Relaxed structures from a DFT study of the reaction O-H* + CoCp2 → O-Co(C5H5)* + CpH (first ligand exchange) on α-cristobalite SiO2(101) with 4.9 single silanols per nm²

They can include metastable forms and reference structures, such as a clean host or a free molecule. Learned potentials proposed many of the starting structures, and made any amorphous part.

A slab (C10CoH26O64Si32, net moment 1 μB), relaxed in r2SCAN+rVV10 with the first 40 atoms held:
133
Lattice="12.8567 0 0 -2.0524 12.6918 0 0 0 27.5" pbc="T T F"
H 7.08 2.814 6
H 3.353 5.987 6
H -0.375 9.16 6
H 8.755 12.333 6
H 1.73 0.184 6.474
H 10.859 3.357 6.474
H 7.132 6.53 6.474
H 3.405 9.703 6.474
O 5.86 1.102 7.332
O 2.133 4.275 7.332
O 11.262 7.448 7.332
O 7.535 10.621 7.332
Si 6.589 2.542 7.355
Si 2.862 5.715 7.355
Si -0.866 8.888 7.355
Si 8.264 12.061 7.355
Si 2.254 0.295 7.843
O 9.267 0.518 7.773
Si 11.383 3.467 7.843
O 5.539 3.691 7.773
Si 7.656 6.64 7.843
O 1.812 6.864 7.773
Si 3.929 9.813 7.843
O 10.941 10.037 7.773
O 0 2.816 7.898
O 9.129 5.989 7.898
O 5.402 9.162 7.898
O 1.675 12.335 7.898
Si 5.232 0.017 8.345
O 2.383 1.84 8.29
Si 1.505 3.19 8.345
O 11.512 5.013 8.29
Si 10.634 6.363 8.345
O 7.785 8.186 8.29
Si 6.907 9.536 8.345
O 4.058 11.358 8.29
O 7.806 2.577 8.414
O 4.078 5.75 8.414
O 0.351 8.923 8.414
O 9.481 12.096 8.414
Si 9.102 1.72 8.848
O 10.409 2.669 8.866
Si 5.38 4.894 8.852
O 6.681 5.85 8.862
Si 1.65 8.064 8.854
O 2.953 9.02 8.863
Si 10.778 11.239 8.854
O -0.773 12.19 8.865
O 5.237 0.638 9.836
O 1.539 3.807 9.833
O 10.671 7.003 9.823
O 6.947 10.178 9.822
O 8.86 1.154 10.341
O 5.207 4.332 10.357
O 1.458 7.49 10.353
O 10.562 10.681 10.356
O 9.269 5.276 11.215
O 5.475 8.495 11.196
Si 4.59 0.403 11.295
O 0.126 2.121 11.272
Si 0.898 3.546 11.287
Si 10.014 6.713 11.261
Si 6.267 9.906 11.252
O 1.745 11.681 11.292
O -0.134 4.748 11.611
O 8.958 7.886 11.605
O 5.249 11.106 11.596
O 3.594 1.621 11.651
Si 9.383 1.32 11.861
Si 5.695 4.547 11.887
Si 1.934 7.689 11.89
Si 11.041 10.845 11.895
O 10.856 0.684 11.992
O 7.168 3.935 12.128
O 3.414 7.088 12.121
O -0.342 10.226 12.09
O 9.519 2.87 12.295
O 5.81 6.113 12.273
O 2.037 9.252 12.282
O -1.715 12.393 12.349
O 5.769 0.395 12.405
Si 12.373 1.095 12.369
O 2.055 3.578 12.413
Si 8.721 4.27 12.371
O 11.171 6.744 12.391
Si 4.956 7.478 12.354
O 7.423 9.894 12.388
Si 1.189 10.623 12.394
Si -0.366 5.876 12.75
Si 8.736 9.017 12.741
O 8.357 0.525 12.83
Si 3.401 2.758 12.799
O 4.652 3.776 12.841
O 0.898 6.881 12.836
O 10.008 10.01 12.825
Si 5.032 12.219 12.754
O 12.546 1.888 13.78
O 8.959 4.983 13.821
O 5.171 8.21 13.801
O 1.291 11.267 13.881
H 9.87 4.951 14.147
O -0.715 5.147 14.166
H 6.067 8.15 14.16
O 8.398 8.296 14.165
H 4.939 10.53 14.208
H 2.17 11.464 14.223
O 4.766 11.479 14.178
H 8.073 11.629 14.175
O 3.293 2.112 14.276
H -0.345 4.264 14.29
H 8.704 7.387 14.272
H 2.621 1.439 14.413
H 12.208 1.478 14.59
C 8.588 12.176 14.947
H 10.413 10.958 15.334
H 9.207 1.134 15.407
C 10.144 0.641 15.618
C 9.807 11.819 15.572
C 12.18 0.134 16.556
C 11.137 1.085 16.562
H 7.49 9.148 16.646
H 5.62 11.077 16.842
Co 8.329 11.85 17.011
H 0.198 0.139 17.187
H 11.052 1.938 17.217
C 7.463 9.948 17.368
C 6.496 10.964 17.462
C 8.503 10.265 18.303
H 9.412 9.7 18.444
C 6.899 11.875 18.508
H 8.407 0.064 18.811
C 8.105 11.405 19.068
H 8.672 11.872 19.857

A slab (C10CoH26O64Si32, net moment 1 μB), relaxed in r2SCAN+rVV10 with the first 40 atoms held:
133
Lattice="12.8567 0 0 -2.0524 12.6918 0 0 0 27.5" pbc="T T F"
H 7.08 2.814 6
H 3.353 5.987 6
H -0.375 9.16 6
H 8.755 12.333 6
H 1.73 0.184 6.474
H 10.859 3.357 6.474
H 7.132 6.53 6.474
H 3.405 9.703 6.474
O 5.86 1.102 7.332
O 2.133 4.275 7.332
O 11.262 7.448 7.332
O 7.535 10.621 7.332
Si 6.589 2.542 7.355
Si 2.862 5.715 7.355
Si -0.866 8.888 7.355
Si 8.264 12.061 7.355
Si 2.254 0.295 7.843
O 9.267 0.518 7.773
Si 11.383 3.467 7.843
O 5.539 3.691 7.773
Si 7.656 6.64 7.843
O 1.812 6.864 7.773
Si 3.929 9.813 7.843
O 10.941 10.037 7.773
O 0 2.816 7.898
O 9.129 5.989 7.898
O 5.402 9.162 7.898
O 1.675 12.335 7.898
Si 5.232 0.017 8.345
O 2.383 1.84 8.29
Si 1.505 3.19 8.345
O 11.512 5.013 8.29
Si 10.634 6.363 8.345
O 7.785 8.186 8.29
Si 6.907 9.536 8.345
O 4.058 11.358 8.29
O 7.806 2.577 8.414
O 4.078 5.75 8.414
O 0.351 8.923 8.414
O 9.481 12.096 8.414
Si 10.778 11.242 8.839
Si 9.107 1.718 8.851
O 10.407 2.677 8.862
Si 5.377 4.891 8.855
O 6.68 5.846 8.864
Si 1.65 8.065 8.853
O 2.952 9.02 8.865
O -0.772 12.19 8.865
O 5.264 0.626 9.839
O 1.554 3.839 9.818
O 10.639 6.989 9.837
O 6.927 10.163 9.832
O 8.936 1.122 10.34
O 10.545 10.672 10.326
O 5.176 4.321 10.354
O 1.447 7.503 10.357
O 0.108 2.145 11.196
O 5.471 8.489 11.234
Si 4.637 0.388 11.303
Si 0.883 3.565 11.251
O 9.195 5.352 11.292
Si 9.994 6.757 11.299
Si 6.263 9.904 11.276
O 1.78 11.672 11.31
O 3.616 1.6 11.623
O -0.151 4.757 11.586
O 5.25 11.11 11.631
O 9.014 7.98 11.671
Si 11.071 10.879 11.835
Si 9.425 1.343 11.869
Si 5.669 4.511 11.887
Si 1.928 7.678 11.892
O -0.332 10.197 11.996
O 10.904 0.737 12.111
O 7.135 3.879 12.098
O 3.405 7.073 12.109
O 9.54 2.913 12.218
O -1.609 12.436 12.231
Si 12.45 1.114 12.342
O 5.786 6.075 12.278
O 2.02 9.232 12.333
O 5.798 0.405 12.423
O 2.033 3.576 12.388
Si 8.673 4.267 12.386
O 11.178 6.744 12.408
Si 4.95 7.45 12.368
O 7.409 9.892 12.414
Si 1.184 10.616 12.376
Si -0.368 5.862 12.747
O 8.384 0.568 12.824
Si 3.361 2.726 12.756
O 4.619 3.736 12.846
O 0.899 6.864 12.843
Si 8.775 9.124 12.799
O 10.018 10.157 12.816
Si 5.077 12.239 12.789
O -0.171 1.814 13.801
O 5.117 8.148 13.833
O 1.298 11.338 13.828
O 8.821 4.859 13.886
H -0.811 8.747 13.978
H 0.743 1.794 14.12
O 3.001 2.008 14.175
H -0.433 4.18 14.222
H 9.714 4.985 14.223
O -0.668 5.114 14.164
O 4.908 11.554 14.243
H 3.423 1.159 14.349
H 5.978 8.068 14.26
O 8.521 8.505 14.273
H 4.879 10.593 14.286
H 1.086 10.807 14.612
H 9.284 8.294 14.826
H 2.534 8.804 14.775
C -1.056 8.924 15.013
H -1.057 11.168 15.158
C -1.18 10.209 15.638
H 11.468 6.848 15.79
C 2.244 8.807 15.815
C 11.434 7.913 15.961
H 1.858 6.635 16.204
H 2.497 10.958 16.399
Co 0.314 9.012 16.538
C 1.921 7.643 16.585
C 2.237 9.948 16.675
C -1.467 9.983 16.999
C 11.248 8.564 17.2
H -1.58 10.739 17.761
C 1.597 8.077 17.882
C 1.765 9.509 17.932
H 11.032 8.085 18.143
H 1.257 7.459 18.698
H 1.59 10.13 18.797

A slab (C10CoH26O64Si32, net moment 1 μB), relaxed in r2SCAN+rVV10 with the first 40 atoms held:
133
Lattice="12.8567 0 0 -2.0524 12.6918 0 0 0 27.5" pbc="T T F"
H 7.08 2.814 6
H 3.353 5.987 6
H -0.375 9.16 6
H 8.755 12.333 6
H 1.73 0.184 6.474
H 10.859 3.357 6.474
H 7.132 6.53 6.474
H 3.405 9.703 6.474
O 5.86 1.102 7.332
O 2.133 4.275 7.332
O 11.262 7.448 7.332
O 7.535 10.621 7.332
Si 6.589 2.542 7.355
Si 2.862 5.715 7.355
Si -0.866 8.888 7.355
Si 8.264 12.061 7.355
Si 2.254 0.294 7.843
O 9.266 0.518 7.774
Si 11.383 3.467 7.843
O 5.539 3.691 7.774
Si 7.656 6.64 7.843
O 1.812 6.864 7.774
Si 3.929 9.813 7.843
O 10.942 10.037 7.774
O 0 2.816 7.898
O 9.129 5.989 7.898
O 5.402 9.162 7.898
O 1.675 12.335 7.898
Si 5.232 0.017 8.345
O 2.383 1.84 8.29
Si 1.505 3.19 8.345
O 11.512 5.013 8.29
Si 10.634 6.363 8.345
O 7.785 8.186 8.29
Si 6.907 9.536 8.345
O 4.058 11.358 8.29
O 7.806 2.577 8.414
O 4.078 5.75 8.414
O 0.351 8.923 8.414
O 9.48 12.096 8.414
Si 9.103 1.723 8.841
O 10.411 2.67 8.866
Si 5.378 4.892 8.851
O 6.679 5.85 8.864
Si 1.646 8.064 8.851
O 2.954 9.014 8.866
Si 10.78 11.239 8.854
O -0.773 12.193 8.865
O 5.257 0.643 9.833
O 1.554 3.807 9.834
O 10.685 7.014 9.817
O 6.92 10.138 9.848
O 8.867 1.154 10.329
O 5.202 4.31 10.346
O 1.412 7.483 10.339
O 10.587 10.683 10.359
O 9.273 5.299 11.197
Si 4.625 0.364 11.289
O 0.169 2.118 11.289
Si 0.941 3.54 11.298
Si 10.037 6.725 11.259
O 5.493 8.508 11.336
Si 6.314 9.903 11.327
O 1.822 11.62 11.256
O -0.099 4.728 11.635
O 8.996 7.904 11.614
O 3.591 1.548 11.66
O 5.33 11.125 11.7
Si 9.434 1.349 11.827
O 10.893 0.674 11.938
Si 5.714 4.498 11.871
Si 1.943 7.639 11.859
Si 11.097 10.848 11.887
O 3.41 6.978 11.988
O 7.198 3.895 12.072
O -0.284 10.228 12.066
O 9.595 2.903 12.237
Si 8.74 4.271 12.334
O 5.808 6.058 12.281
O 2.086 9.193 12.277
O -1.665 12.396 12.347
O 5.793 0.376 12.405
Si 12.4 1.081 12.359
O 2.108 3.557 12.414
O 11.201 6.729 12.379
Si 4.922 7.406 12.367
O 7.501 9.885 12.427
Si 1.258 10.579 12.368
O 8.409 0.606 12.828
Si 3.431 2.698 12.798
O 4.696 3.703 12.832
Si -0.347 5.861 12.763
O 0.927 6.856 12.847
Si 8.824 9.016 12.781
O 10.076 10.037 12.84
Si 5.094 12.288 12.803
O 12.492 1.834 13.801
O 8.923 4.967 13.799
O 5.036 8.075 13.844
O 1.389 11.244 13.848
H 8.193 11.792 13.975
H 9.829 4.992 14.139
O -0.703 5.148 14.183
H 8.52 7.35 14.222
O 8.689 8.299 14.227
H 2.274 11.309 14.225
H 2.884 1.194 14.349
O 3.312 2.052 14.275
H -0.352 4.259 14.315
O 4.831 11.702 14.291
H 12.114 1.359 14.553
H 4.772 7.552 14.604
H 5.591 11.472 14.84
C 8.487 12.2 14.929
H 8.994 1.065 15.338
H 10.313 10.991 15.417
H 6.334 9.418 15.496
C 9.888 0.543 15.64
C 9.63 11.777 15.703
C 6.619 9.81 16.463
H 8.555 8.743 16.821
Co 7.882 11.456 16.764
C 10.594 0.715 16.877
C 9.701 12.575 16.868
H 5.002 11.259 16.982
C 7.814 9.439 17.182
C 5.928 10.764 17.235
H 10.323 1.409 17.659
H 10.428 12.488 17.66
C 7.832 10.133 18.412
C 6.721 11.025 18.404
H 8.602 10.082 19.166
H 6.476 11.736 19.178

A slab (H16O64Si32), relaxed in r2SCAN+rVV10 with the first 40 atoms held:
112
Lattice="12.8567 0 0 -2.0524 12.6918 0 0 0 27.5" pbc="T T F"
H 7.08 2.814 6
H 3.353 5.987 6
H -0.375 9.16 6
H 8.755 12.333 6
H 1.73 0.184 6.474
H 10.859 3.357 6.474
H 7.132 6.53 6.474
H 3.405 9.703 6.474
O 5.86 1.102 7.332
O 2.133 4.275 7.332
O 11.262 7.448 7.332
O 7.535 10.621 7.332
Si 6.589 2.542 7.355
Si 2.862 5.715 7.355
Si -0.866 8.888 7.355
Si 8.264 12.061 7.355
Si 2.254 0.294 7.843
O 9.266 0.518 7.774
Si 11.383 3.467 7.843
O 5.539 3.691 7.774
Si 7.656 6.64 7.843
O 1.812 6.864 7.774
Si 3.929 9.813 7.843
O 10.942 10.037 7.774
O 0 2.816 7.898
O 9.129 5.989 7.898
O 5.402 9.162 7.898
O 1.675 12.335 7.898
Si 5.232 0.017 8.345
O 2.383 1.84 8.29
Si 1.505 3.19 8.345
O 11.512 5.013 8.29
Si 10.634 6.363 8.345
O 7.785 8.186 8.29
Si 6.907 9.536 8.345
O 4.058 11.358 8.29
O 7.806 2.577 8.414
O 4.078 5.75 8.414
O 0.351 8.923 8.414
O 9.48 12.096 8.414
Si 5.373 4.892 8.85
Si 9.104 1.72 8.855
O 10.408 2.674 8.865
O 6.681 5.841 8.866
Si 1.653 8.066 8.852
O 2.954 9.022 8.863
Si 10.78 11.239 8.855
O -0.774 12.194 8.863
O 5.266 0.662 9.821
O 1.525 3.833 9.822
O 10.658 6.969 9.841
O 6.937 10.174 9.825
O 5.128 4.318 10.339
O 8.906 1.165 10.361
O 1.475 7.499 10.353
O 10.592 10.677 10.359
O 0.067 2.169 11.232
O 5.521 8.47 11.232
O 1.75 11.677 11.211
Si 4.589 0.401 11.255
Si 0.858 3.585 11.265
O 9.193 5.341 11.304
Si 10.016 6.74 11.301
Si 6.275 9.904 11.266
O 3.566 1.6 11.592
O -0.154 4.792 11.612
O 9.013 7.965 11.621
O 5.236 11.093 11.604
Si 9.371 1.343 11.903
Si 5.634 4.49 11.864
Si 1.953 7.713 11.887
Si 11.069 10.888 11.894
O 7.102 3.84 12.014
O 10.853 0.752 12.128
O 3.426 7.102 12.13
O -0.314 10.28 12.134
O 9.461 2.899 12.344
O 5.782 6.046 12.274
O 2.07 9.279 12.266
O -1.678 12.453 12.279
O 5.747 0.404 12.385
Si 12.396 1.139 12.374
O 2.023 3.587 12.386
Si 8.615 4.274 12.371
O 11.172 6.743 12.428
Si 4.979 7.444 12.374
O 7.435 9.939 12.394
Si 1.234 10.654 12.365
Si 3.331 2.712 12.748
Si 5.007 12.221 12.745
O 8.334 0.522 12.836
O 4.608 3.705 12.839
Si -0.34 5.903 12.785
O 0.899 6.942 12.83
Si 8.764 9.091 12.758
O 10.023 10.101 12.845
O -0.27 1.845 13.832
O 8.743 5.014 13.819
O 5.215 8.137 13.832
O 1.461 11.367 13.816
H 0.631 1.852 14.182
O 2.988 1.974 14.157
H -0.568 4.233 14.243
O -0.481 5.192 14.228
H 6.122 8.099 14.166
O 8.415 8.377 14.18
H 2.36 11.309 14.17
O 4.653 11.503 14.164
H 3.288 1.063 14.262
H 5.006 10.619 14.313
H 8.861 7.544 14.372
H 8.697 4.472 14.609

A slab (C5CoH20O64Si32, net moment 1 μB), relaxed in r2SCAN+rVV10 with the first 40 atoms held:
122
Lattice="12.8567 0 0 -2.0524 12.6918 0 0 0 27.5" pbc="T T F"
H 7.08 2.814 6
H 3.353 5.987 6
H -0.375 9.16 6
H 8.755 12.333 6
H 1.73 0.184 6.474
H 10.859 3.357 6.474
H 7.132 6.53 6.474
H 3.405 9.703 6.474
O 5.86 1.102 7.332
O 2.133 4.275 7.332
O 11.262 7.448 7.332
O 7.535 10.621 7.332
Si 6.589 2.542 7.355
Si 2.862 5.715 7.355
Si -0.866 8.888 7.355
Si 8.264 12.061 7.355
Si 2.254 0.295 7.843
O 9.267 0.518 7.773
Si 11.383 3.467 7.843
O 5.539 3.691 7.773
Si 7.656 6.64 7.843
O 1.812 6.864 7.773
Si 3.929 9.813 7.843
O 10.941 10.037 7.773
O 0 2.816 7.898
O 9.129 5.989 7.898
O 5.402 9.162 7.898
O 1.675 12.335 7.898
Si 5.232 0.017 8.345
O 2.383 1.84 8.29
Si 1.505 3.19 8.345
O 11.512 5.013 8.29
Si 10.634 6.363 8.345
O 7.785 8.186 8.29
Si 6.907 9.536 8.345
O 4.058 11.358 8.29
O 7.806 2.577 8.414
O 4.078 5.75 8.414
O 0.351 8.923 8.414
O 9.481 12.096 8.414
Si 9.103 1.72 8.854
O 10.406 2.674 8.863
Si 5.374 4.888 8.863
O 6.679 5.845 8.863
Si 1.651 8.067 8.853
O 2.954 9.021 8.865
Si 10.782 11.239 8.853
O -0.774 12.193 8.863
O 5.275 0.677 9.805
O 1.526 3.839 9.818
O 10.641 6.995 9.829
O 6.916 10.169 9.828
O 8.907 1.153 10.357
O 5.166 4.329 10.365
O 1.451 7.528 10.365
O 10.611 10.672 10.362
Si 4.535 0.48 11.215
O -0.026 2.236 11.202
O 1.688 11.747 11.178
Si 0.837 3.615 11.255
O 9.115 5.383 11.251
Si 9.944 6.775 11.263
O 5.45 8.516 11.261
Si 6.229 9.938 11.264
O 3.527 1.696 11.471
O -0.147 4.865 11.56
O 8.962 8.02 11.578
O 5.208 11.152 11.577
Si 9.332 1.388 11.903
Si 5.567 4.511 11.928
Si 1.884 7.764 11.907
Si 11.022 10.941 11.906
O 10.804 0.804 12.2
O 7.059 3.945 12.186
O 3.348 7.171 12.198
O -0.357 10.378 12.248
O -1.741 12.514 12.238
O 9.428 2.957 12.268
O 5.675 6.083 12.311
O 1.997 9.342 12.269
Si 1.202 10.737 12.341
O 5.687 0.463 12.351
Si 12.353 1.21 12.366
O 1.957 3.576 12.407
Si 8.602 4.338 12.391
O 11.09 6.777 12.405
Si 4.909 7.495 12.41
O 7.383 9.976 12.399
Si -0.416 5.944 12.735
Si 8.716 9.123 12.74
Si 4.947 12.287 12.705
O 8.272 0.582 12.831
Si 3.264 2.656 12.778
O 0.809 7.001 12.844
O 9.967 10.148 12.843
O 4.525 3.7 12.855
O -0.221 1.911 13.812
O 8.856 5.03 13.849
O 1.569 11.486 13.778
O 5.159 8.205 13.86
H 2.522 11.496 14
O 2.957 1.786 14.057
H 0.713 1.873 14.083
O -0.725 5.178 14.138
O 4.528 11.544 14.105
H -0.386 4.279 14.229
H 9.763 4.973 14.179
H 6.067 8.163 14.192
O 8.391 8.378 14.151
H 8.728 7.482 14.271
H 4.896 10.668 14.269
Co 2.669 0.176 14.984
H 10.668 12.345 15.457
H -0.432 10.334 15.683
C -1.228 12.389 15.944
C -0.305 11.333 16.076
C 1.431 0.857 16.512
H 1.009 1.851 16.528
C 0.855 11.812 16.779
H 1.731 11.231 17.025
C 2.706 0.487 17.052
H 3.406 1.155 17.53

A slab (C5CoH20O64Si32, net moment 1 μB), relaxed in r2SCAN+rVV10 with the first 40 atoms held:
122
Lattice="12.8567 0 0 -2.0524 12.6918 0 0 0 27.5" pbc="T T F"
H 7.08 2.814 6
H 3.353 5.987 6
H -0.375 9.16 6
H 8.755 12.333 6
H 1.73 0.184 6.474
H 10.859 3.357 6.474
H 7.132 6.53 6.474
H 3.405 9.703 6.474
O 5.86 1.102 7.332
O 2.133 4.275 7.332
O 11.262 7.448 7.332
O 7.535 10.621 7.332
Si 6.589 2.542 7.355
Si 2.862 5.715 7.355
Si -0.866 8.888 7.355
Si 8.264 12.061 7.355
Si 2.254 0.295 7.843
O 9.267 0.518 7.773
Si 11.383 3.467 7.843
O 5.539 3.691 7.773
Si 7.656 6.64 7.843
O 1.812 6.864 7.773
Si 3.929 9.813 7.843
O 10.941 10.037 7.773
O 0 2.816 7.898
O 9.129 5.989 7.898
O 5.402 9.162 7.898
O 1.675 12.335 7.898
Si 5.232 0.017 8.345
O 2.383 1.84 8.29
Si 1.505 3.19 8.345
O 11.512 5.013 8.29
Si 10.634 6.363 8.345
O 7.785 8.186 8.29
Si 6.907 9.536 8.345
O 4.058 11.358 8.29
O 7.806 2.577 8.414
O 4.078 5.75 8.414
O 0.351 8.923 8.414
O 9.481 12.096 8.414
Si 9.096 1.719 8.85
Si 1.654 8.069 8.849
O 10.407 2.666 8.866
Si 5.375 4.889 8.857
O 6.68 5.845 8.862
O 2.955 9.022 8.865
Si 10.782 11.241 8.86
O -0.773 12.193 8.862
O 5.289 0.673 9.804
O 1.544 3.797 9.841
O 10.658 6.964 9.846
O 6.935 10.175 9.824
O 8.817 1.16 10.338
O 5.153 4.329 10.352
O 1.467 7.525 10.361
O 10.616 10.701 10.38
Si 4.562 0.473 11.22
O 5.512 8.474 11.231
O 1.705 11.746 11.182
O 0.001 2.205 11.263
Si 0.892 3.563 11.295
O 9.171 5.303 11.259
Si 9.988 6.702 11.287
Si 6.267 9.907 11.262
O 3.569 1.697 11.478
O -0.083 4.827 11.596
O 9.001 7.935 11.627
O 5.224 11.092 11.599
Si 9.323 1.316 11.865
Si 5.6 4.491 11.901
Si 1.942 7.772 11.887
Si 11.036 10.931 11.932
O 10.791 0.672 11.976
O 7.084 3.876 12.091
O 3.402 7.161 12.165
O -0.332 10.372 12.234
O 5.724 0.43 12.345
O 9.459 2.871 12.305
O 5.744 6.059 12.298
O 2.039 9.345 12.254
Si 1.226 10.733 12.344
Si 12.282 1.162 12.363
Si 8.619 4.252 12.372
O 11.134 6.672 12.435
Si 4.968 7.466 12.387
O 7.43 9.931 12.387
O -1.763 12.488 12.35
O 1.99 3.504 12.47
Si -0.322 5.929 12.748
Si 4.962 12.237 12.717
O 8.304 0.513 12.837
Si 3.339 2.627 12.816
O 4.56 3.723 12.85
O 0.877 7.01 12.843
Si 8.749 9.071 12.755
O 10.009 10.081 12.853
O 12.312 1.824 13.843
O 8.799 4.952 13.838
O 5.205 8.181 13.836
O 1.581 11.457 13.792
H 12.391 2.779 13.926
H 2.533 11.478 14.017
O 3.227 1.748 14.106
O 4.536 11.505 14.119
O -0.487 5.165 14.188
H 6.112 8.148 14.171
O 8.4 8.352 14.176
H 8.738 7.459 14.307
H 4.89 10.622 14.278
H 9.561 4.677 14.354
H 0.244 5.257 14.803
Co 2.685 0.189 14.979
H 10.664 12.392 15.301
H -0.475 10.373 15.7
C -1.265 12.442 15.846
C -0.361 11.383 16.067
H 0.968 1.921 16.331
C 1.374 0.924 16.398
C 0.761 11.874 16.821
C 2.612 0.561 17.026
H 1.615 11.295 17.14
H 3.295 1.242 17.51

A slab (C5CoH20O64Si32, net moment 3 μB), relaxed in r2SCAN+rVV10 with the first 40 atoms held:
122
Lattice="12.8567 0 0 -2.0524 12.6918 0 0 0 27.5" pbc="T T F"
H 7.08 2.814 6
H 3.353 5.987 6
H -0.375 9.16 6
H 8.755 12.333 6
H 1.73 0.184 6.474
H 10.859 3.357 6.474
H 7.132 6.53 6.474
H 3.405 9.703 6.474
O 5.86 1.102 7.332
O 2.133 4.275 7.332
O 11.262 7.448 7.332
O 7.535 10.621 7.332
Si 6.589 2.542 7.355
Si 2.862 5.715 7.355
Si -0.866 8.888 7.355
Si 8.264 12.061 7.355
Si 2.254 0.294 7.843
O 9.266 0.518 7.774
Si 11.383 3.467 7.843
O 5.539 3.691 7.774
Si 7.656 6.64 7.843
O 1.812 6.864 7.774
Si 3.929 9.813 7.843
O 10.942 10.037 7.774
O 0 2.816 7.898
O 9.129 5.989 7.898
O 5.402 9.162 7.898
O 1.675 12.335 7.898
Si 5.232 0.017 8.345
O 2.383 1.84 8.29
Si 1.505 3.19 8.345
O 11.512 5.013 8.29
Si 10.634 6.363 8.345
O 7.785 8.186 8.29
Si 6.907 9.536 8.345
O 4.058 11.358 8.29
O 7.806 2.577 8.414
O 4.078 5.75 8.414
O 0.351 8.923 8.414
O 9.48 12.096 8.414
Si 9.106 1.72 8.851
O 10.407 2.676 8.864
Si 5.376 4.89 8.855
O 6.678 5.847 8.864
Si 1.652 8.067 8.859
O 2.956 9.018 8.862
Si 10.779 11.238 8.853
O -0.777 12.194 8.863
O 5.277 0.674 9.811
O 1.521 3.825 9.829
O 10.648 7.002 9.825
O 6.909 10.17 9.831
O 5.181 4.301 10.348
O 10.568 10.665 10.347
O 8.921 1.147 10.353
O 1.471 7.524 10.372
O 1.713 11.693 11.146
Si 4.544 0.414 11.218
O 9.149 5.373 11.24
O 0.018 2.205 11.253
Si 0.843 3.601 11.272
Si 9.959 6.776 11.26
O 5.451 8.528 11.28
Si 6.24 9.941 11.275
O 3.532 1.635 11.513
O -0.141 4.839 11.599
O 8.956 8.001 11.584
O 5.228 11.158 11.611
Si 9.38 1.383 11.888
Si 5.623 4.509 11.893
Si 1.908 7.771 11.917
Si 11.057 10.887 11.878
O -0.332 10.281 12.109
O 10.838 0.769 12.18
O 9.488 2.951 12.248
O 7.104 3.927 12.161
O 3.369 7.148 12.21
O -1.695 12.459 12.235
O 5.718 6.079 12.252
O 2.025 9.331 12.298
O 5.698 0.451 12.363
Si 12.392 1.144 12.387
O 1.993 3.581 12.412
Si 8.648 4.324 12.378
O 11.109 6.784 12.398
Si 4.93 7.476 12.41
O 7.403 9.979 12.402
Si 1.205 10.736 12.379
Si 3.314 2.692 12.724
Si -0.403 5.953 12.748
Si 8.731 9.116 12.739
Si 4.979 12.32 12.705
O 8.305 0.608 12.827
O 4.576 3.704 12.83
O 0.839 6.982 12.849
O 9.999 10.112 12.835
O 1.484 11.532 13.733
O 8.889 5.002 13.842
O -0.212 1.803 13.856
O 5.219 8.112 13.883
H 3.23 0.914 14.073
O 3.011 1.863 14.09
H 0.7 1.751 14.176
H 9.798 4.962 14.171
O -0.744 5.222 14.164
H 6.146 8.094 14.159
O 8.378 8.382 14.153
O 4.647 11.62 14.17
H -0.338 4.366 14.335
H 8.77 7.517 14.316
H 5.279 10.959 14.478
Co 2.725 10.979 15.034
H 2.582 8.041 15.493
C 2.578 8.977 16.032
H 0.412 9.46 16.192
H 4.748 9.363 16.333
C 1.435 9.715 16.423
C 3.726 9.691 16.461
C 1.869 10.905 17.063
C 3.291 10.891 17.099
H 3.923 11.641 17.549
H 1.233 11.683 17.456
